Relaxed structures: Fm-3m PbS(100) on P63/mmc MoTe2(0001)

3 cells of PbS(100) on 5 of MoTe2(0001), with [001] along [1-100]; the film is strained by +3.3% and −0.6% in the plane and −0.2% along its normal. The learned potential PET-MAD placed the film on the substrate, for up to three pairs of terminations. DFT then relaxed up to 6 Å on each side of the interface, with the rest of the substrate held and the rest of the film rigid, and the same atoms of each slab alone.

The strained slab of Fm-3m PbS(100) alone (24 Pb and 24 S atoms), relaxed in r2SCAN+rVV10:
48
Lattice="0 6.1415 0 -8.8645 -3.0708 0 0 0 34.56" pbc="T T F"
Pb -6.482 0.171 6.931
Pb -0.567 0.405 6.931
Pb -3.53 3.482 6.926
S -3.505 0.133 6.973
S -0.574 3.193 6.972
S -6.471 3.533 6.965
S -6.474 0.298 9.701
Pb -3.519 0.297 9.738
S -0.562 0.26 9.701
S -3.522 3.33 9.698
Pb -6.479 3.372 9.739
Pb -0.57 3.368 9.738
Pb -6.48 0.301 12.832
S -3.525 0.301 12.832
Pb -0.571 0.301 12.832
S -6.48 3.371 12.832
Pb -3.525 3.371 12.832
S -0.571 3.371 12.832
S -6.48 0.301 15.798
Pb -3.525 0.301 15.798
S -0.571 0.301 15.798
Pb -6.48 3.371 15.798
S -3.525 3.371 15.798
Pb -0.571 3.371 15.798
Pb -6.48 0.301 18.764
S -3.525 0.301 18.764
Pb -0.571 0.301 18.764
S -6.48 3.371 18.764
Pb -3.525 3.371 18.764
S -0.571 3.371 18.764
S -6.48 0.301 21.731
Pb -3.525 0.301 21.731
S -0.571 0.301 21.731
Pb -6.48 3.371 21.731
S -3.525 3.371 21.731
Pb -0.571 3.371 21.731
Pb -6.476 0.291 24.825
Pb -0.566 0.291 24.825
Pb -3.521 3.362 24.825
S -3.517 0.262 24.864
S -6.472 3.333 24.864
S -0.562 3.333 24.864
S -6.473 0.16 27.594
S -0.563 0.16 27.594
Pb -3.528 0.418 27.634
S -3.518 3.231 27.594
Pb -6.483 3.489 27.634
Pb -0.573 3.489 27.634
